Relaxed structures from a DFT study of interstitial H in amorphous Ga2O3

They can include metastable forms and reference structures, such as a clean host or a free molecule. Learned potentials proposed many of the starting structures, and made any amorphous part.

A periodic cell (Ga72HO108, charge -1), relaxed in HSE06:
181
Lattice="12.9124 0 0 0 12.9124 0 0 0 12.9124" pbc="T T T"
Ga 10.233 6.518 0.121
O 4.667 3.102 0.224
O 4.212 6.876 0.178
Ga 0.302 3.307 0.712
O 0.367 8.873 0.743
Ga 7.912 2.004 0.903
O 7.455 10.239 0.935
O 0.901 1.617 0.952
O 11.347 3.35 1.013
Ga 8.231 11.887 0.97
O 7.063 0.407 1.128
O 9.223 5.22 1.308
Ga 0.894 10.534 1.278
Ga 7.419 5.114 1.434
O 11.5 6.232 1.422
Ga 0.441 6.38 1.394
O 2.702 10.978 1.439
Ga 10.982 0.246 1.61
Ga 4.058 9.758 1.639
O 0.119 12.216 1.608
O 9.96 11.613 1.701
Ga 3.72 12.54 1.698
O 6.969 3.345 1.8
O 1.061 4.598 1.765
O 4.482 5.027 1.828
O 9.423 1.459 1.86
Ga 5.078 3.199 2.054
Ga 4.743 7.007 2.09
O 5.558 8.791 2.141
O 3.136 8.192 2.228
O 4.875 1.282 2.292
Ga 10.68 4.594 2.323
O 6.77 6.488 2.412
O 5.115 11.469 2.367
Ga 0.762 0.814 2.728
Ga 6.796 9.984 2.85
Ga 6.35 0.128 2.887
O 2.604 0.373 2.947
O 11.762 0.996 3.067
O 0.573 7.041 3.108
O 7.724 11.696 3.115
O 0.985 10.035 3.189
Ga 1.774 8.4 3.396
O 8.583 9.333 3.403
Ga 9.473 10.948 3.388
Ga 9.083 1.911 3.64
O 9.592 3.663 3.631
Ga 0.795 4.275 3.586
O 11.97 4.887 3.683
O 1.167 2.5 3.767
O 4.279 3.238 3.785
O 7.312 1.49 3.917
Ga 3.836 1.391 3.972
O 4.681 6.548 3.987
Ga 11.823 6.792 4.127
Ga 6.516 6.449 4.22
O 11.238 8.54 4.234
O 9.811 6.41 4.304
Ga 3.864 4.938 4.363
O 10.844 11.319 4.536
O 5.33 0.181 4.596
O 2.052 5.173 4.617
Ga 1.414 11.176 4.561
O 0.625 12.831 4.576
Ga 9.262 8.16 4.667
O 5.994 10.152 4.711
Ga 11.602 0.187 4.818
O 7.217 4.863 4.832
Ga 9.079 4.842 4.936
O 9.845 0.918 4.97
O 3.158 10.635 4.974
O 2.228 8.044 5.191
Ga 4.778 11.452 5.207
O 7.347 7.668 5.293
Ga 1.236 1.696 5.461
O 2.999 1.065 5.579
Ga 11.45 9.826 5.621
Ga 6.664 1.265 5.664
O 12.323 1.698 5.827
O 12.582 6.46 5.834
O 0.348 10.428 5.846
Ga 1.475 6.521 5.879
O 4.725 4.946 6.042
Ga 6.383 9.005 6.102
O 9.698 9.078 6.199
O 7.824 2.75 6.288
Ga 6.304 3.962 6.263
Ga 2.968 9.266 6.42
O 5.336 2.297 6.493
O 9.865 4.639 6.607
O 7.674 0.045 6.682
Ga 9.444 0.517 6.708
O 1.86 2.839 6.832
O 4.669 8.63 6.883
O 5.061 11.899 7.031
O 10.976 12.47 7.011
Ga 3.567 1.995 7.184
Ga 11.264 5.86 7.203
Ga 11.785 2.547 7.306
O 7.382 9.987 7.277
O 12.388 4.26 7.432
O 2.182 5.691 7.38
O 11.822 9.418 7.515
O 2.448 10.724 7.52
Ga 3.96 5.283 7.648
Ga 10.491 8.14 7.643
Ga 8.684 3.637 7.658
O 7.194 4.882 7.67
Ga 0.636 10.064 7.671
Ga 6.762 11.658 7.67
O 9.993 2.049 7.776
O 1.644 8.392 7.768
Ga 1.258 4.16 7.953
O 3.185 0.614 8.386
O 3.833 3.603 8.395
Ga 3.759 11.575 8.475
Ga 11.89 12.695 8.574
O 12.521 1.563 8.707
O 4.896 6.368 8.72
Ga 4.897 8.52 8.8
Ga 6.719 6.182 8.856
O 6.726 8.073 8.854
Ga 7.921 9.552 9.113
O 0.174 11.382 9.055
O 11.052 5.641 9.232
O 9.601 8.663 9.198
O 4.924 10.307 9.209
O 7.587 11.545 9.278
O 8.919 3.63 9.521
Ga 1.781 7.794 9.487
Ga 9.883 1.742 9.699
O 1.341 3.612 9.665
H 11.844 5.901 9.734
O 8.129 1.249 9.843
O 0.945 6.255 9.875
O 10.589 12.902 9.873
Ga 2.541 0.717 10.125
O 3.521 8.082 10.131
Ga 4.235 3.596 10.181
Ga 9.552 5.24 10.174
O 7.958 6.141 10.232
O 6.03 3.867 10.309
O 3.161 11.9 10.317
Ga 0.052 2.501 10.419
O 0.739 8.935 10.589
Ga 7.313 2.684 10.739
O 3.681 1.964 10.822
O 11.101 2.567 10.843
Ga 0.073 10.634 10.753
Ga 7.35 12.632 10.805
O 0.929 0.96 11.021
O 8.339 9.743 11.001
Ga 9.977 8.866 11.069
Ga 1.507 5.08 11.154
O 11.147 10.451 11.231
O 3.401 4.838 11.323
O 6.356 1.231 11.519
Ga 10.437 12.121 11.534
O 6.148 8.22 11.629
O 6.106 11.406 11.601
Ga 4.266 11.367 11.661
O 10.261 5.083 11.814
O 11.24 7.691 11.768
Ga 4.279 8.124 11.807
O 0.394 3.765 11.893
Ga 7.328 6.828 11.859
Ga 0.114 8.022 12.082
O 8.726 12.343 12.095
Ga 6.927 9.831 12.163
O 0.834 11.37 12.207
Ga 4.73 1.511 12.276
O 8.571 2.77 12.27
Ga 10.359 3.347 12.368
O 8.841 7.59 12.506
O 1.016 6.462 12.558
O 4.145 9.774 12.587
Ga 0.401 0.173 12.729
O 11.395 0.331 12.69
O 6.537 5.415 12.715
Ga 4.572 5.037 12.841
O 3.917 12.876 12.797
